Relaxed point defects in ScHf4Ti2N8 (C2/m)

Each is one defect in a periodic cell, named by the atoms that it adds and removes. Nearby atoms may have rearranged, and its site needn't be the most stable one. Unless it was free, the lattice is the bulk crystal's, which may come from another functional.

One interstitial He atom (HeHf4N8ScTi2), relaxed in r2SCAN with the lattice free:
16
Lattice="-5.4379 -3.132 -0.021 -10.8758 0 -0.042 -9.1122 0 -5.1535" pbc="T T T"
N -16.227 -0.004 -3.929
N -18.856 -1.653 -3.826
N -13.418 -1.487 -3.805
N -10.885 -0.004 -3.821
Ti -7.16 -0.004 -2.678
Hf -15.298 -1.609 -2.649
Hf -9.86 -1.531 -2.628
Ti -12.56 -0.004 -2.577
N -11.74 -1.653 -1.472
N -6.302 -1.487 -1.451
N -8.835 -0.004 -1.435
N -3.492 -0.004 -1.327
Hf -13.461 -1.57 -0.083
Hf -8.023 -1.57 -0.062
He -10.742 -0.004 -0.072
Sc -5.304 -0.004 -0.051
